Relaxed surfaces of AuY2AlO5 (P31m)

Miller indices refer to the conventional cell with roughly a = 6.0 Å, c = 11.7 Å. A slab's termination, or an adsorbate's site, needn't be the most stable one. Unless it was free, the lattice is the bulk crystal's, which may come from another functional.

A (10-10) slab (6 Al, 6 Au, 30 O and 12 Y atoms), relaxed in r2SCAN:
54
Lattice="6.0314 0 0 0 11.7289 0 0 0 24.217" pbc="T T F"
O 3.976 4.245 7.638
O 1.656 9.761 7.717
Au 1.723 0.057 7.79
O 1.706 2.083 7.778
O 3.948 7.573 7.786
Y 0.001 3.387 7.855
Y 0.04 8.354 7.882
Al 4.133 5.892 8.233
O 5.96 5.894 8.251
O 5.046 2.061 9.318
Y 3.002 3.044 9.323
Y 3.014 9.008 9.314
Au 5.127 0.003 9.355
O 5.162 9.68 9.387
O 1.005 4.056 9.639
O 1.209 7.666 9.563
O 3.026 5.68 9.688
Al 1.068 5.865 9.71
O 2.107 1.96 11.131
O 4.038 7.67 11.093
Au 2.062 11.69 11.205
Y 0.031 2.84 11.271
O 4.144 4.013 11.313
Al 4.035 5.839 11.28
O 0.068 5.993 11.317
Y 0.037 8.584 11.3
O 2.028 9.692 11.258
Y 3.046 2.84 12.946
O 1.128 4.013 12.904
Al 1.019 5.839 12.937
O 3.084 5.993 12.9
Y 3.052 8.584 12.917
O 5.044 9.692 12.959
Au 5.078 11.69 13.012
O 5.123 1.96 13.086
O 1.023 7.67 13.124
O 0.01 5.68 14.529
Al 4.084 5.865 14.507
O 4.021 4.056 14.578
O 4.224 7.666 14.654
O 2.146 9.68 14.83
Au 2.111 0.003 14.862
O 2.031 2.061 14.899
Y 6.017 3.044 14.894
Y 6.029 9.008 14.903
Al 1.118 5.892 15.984
O 2.945 5.894 15.966
Y 3.056 8.354 16.335
Au 4.739 0.057 16.427
O 4.721 2.083 16.439
Y 3.017 3.387 16.362
O 0.932 7.573 16.431
O 4.672 9.761 16.5
O 0.96 4.245 16.579

A (11-20) slab (12 Al, 12 Au, 60 O and 24 Y atoms), relaxed in r2SCAN with the first 36 atoms held:
108
Lattice="10.4468 0 0 0 11.7289 0 0 0 26.6025" pbc="T T F"
Y 3.482 2.92 11.758
Y 6.965 2.92 11.758
Y 0 3.245 11.758
O 0 5.649 11.758
O 3.482 6.012 11.758
O 6.965 6.012 11.758
Y 3.482 8.526 11.758
Y 6.965 8.526 11.758
Y 0 9.013 11.758
O 5.223 4.086 12.646
O 1.604 7.663 12.684
O 8.842 7.663 12.684
O 1.842 4.086 12.822
O 8.604 4.086 12.822
Al 1.729 5.877 12.756
Al 5.223 5.877 12.778
Al 8.718 5.877 12.756
O 5.223 7.663 12.921
O 0 2.018 13.681
O 3.377 9.709 13.707
O 7.07 9.709 13.707
O 3.558 2.018 13.812
O 6.889 2.018 13.812
Au 0 11.725 13.793
Au 3.461 11.725 13.756
Au 6.986 11.725 13.756
O 0 9.709 13.89
Y 1.741 2.92 14.774
Y 8.706 2.92 14.774
Y 5.223 3.245 14.774
O 5.223 5.649 14.774
O 1.741 6.012 14.774
O 8.706 6.012 14.774
Y 1.741 8.526 14.774
Y 8.706 8.526 14.774
Y 5.223 9.013 14.774
O 0 9.45 7.834
Au 3.456 0.075 7.926
Au 6.99 0.075 7.926
O 3.564 2.097 7.866
O 6.883 2.097 7.866
O 3.359 9.793 7.912
O 7.088 9.793 7.912
Au 0 11.465 7.933
O 0 1.759 7.956
Y 5.223 3.245 8.744
Y 1.763 8.505 8.746
Y 8.684 8.505 8.746
Y 1.728 2.782 8.762
Y 8.718 2.782 8.762
Y 5.223 9.166 8.822
O 5.223 5.523 9.124
O 1.748 6.115 9.104
O 8.699 6.115 9.104
O 0 4.054 9.648
O 3.71 7.703 9.725
O 6.736 7.703 9.725
Al 0 5.912 9.788
Al 3.493 5.865 9.773
Al 6.954 5.865 9.773
O 3.287 4.027 9.882
O 7.159 4.027 9.882
O 0 7.746 10.012
O 5.223 2.056 10.714
O 1.865 9.689 10.752
O 8.582 9.689 10.752
Au 1.766 11.69 10.826
Au 8.681 11.69 10.826
Au 5.223 0.053 10.89
O 1.653 1.975 10.88
O 8.794 1.975 10.88
O 5.223 9.779 11.006
Al 3.493 5.884 15.638
Al 6.954 5.884 15.638
O 0 4.059 15.728
Al 0 5.864 15.653
O 3.383 4.084 15.849
O 7.064 4.084 15.849
O 3.612 7.686 15.774
O 6.835 7.686 15.774
O 0 7.661 15.943
O 5.223 2.106 16.937
O 1.8 9.679 16.939
O 8.646 9.679 16.939
Au 1.748 11.724 16.933
Au 8.699 11.724 16.933
Au 5.223 0.062 16.957
O 1.707 2.046 17.006
O 8.739 2.046 17.006
O 5.223 9.743 17.047
O 0 5.74 17.595
O 3.48 5.928 17.598
O 6.966 5.928 17.598
Y 3.47 3.183 17.844
Y 6.977 3.183 17.844
Y 0 3.287 17.822
Y 3.495 8.493 17.821
Y 6.952 8.493 17.821
Y 0 8.711 17.855
Al 1.728 5.882 18.388
Al 5.223 5.879 18.397
Al 8.719 5.882 18.388
O 5.223 4.211 18.842
O 1.692 7.553 18.83
O 8.755 7.553 18.83
O 1.77 4.222 18.887
O 8.677 4.222 18.887
O 5.223 7.533 18.905
